Relaxed crystal structures

Sn(SO3)2 (Pa-3), no spin, relaxed in r2SCAN:
{"group": "Pa-3", "cell": {"a": 7.997}, "sites": [["Sn", "4a", 0, 0, 0], ["S", "8c", 0.3567, 0.3567, 0.3567], ["O", "24d", 0.3325, 0.4126, 0.1733]]}

Sn(SeO3)2 (Pa-3), no spin, relaxed in r2SCAN:
{"group": "Pa-3", "cell": {"a": 8.213}, "sites": [["Sn", "4a", 0, 0, 0], ["Se", "8c", 0.3587, 0.3587, 0.3587], ["O", "24d", 0.3295, 0.4114, 0.16]]}

GaPO4 (I-4), no spin, relaxed in r2SCAN:
{"group": "I-4", "cell": {"a": 4.906, "c": 7.412}, "sites": [["P", "2a", 0, 0, 0], ["Ga", "2c", 0, 0.5, 0.25], ["O", "8g", 0.1365, 0.2207, 0.1156]]}

GaAsO4 (I-4), no spin, relaxed in r2SCAN:
{"group": "I-4", "cell": {"a": 5.076, "c": 7.533}, "sites": [["As", "2a", 0, 0, 0], ["Ga", "2c", 0, 0.5, 0.25], ["O", "8g", 0.1509, 0.2331, 0.1222]]}
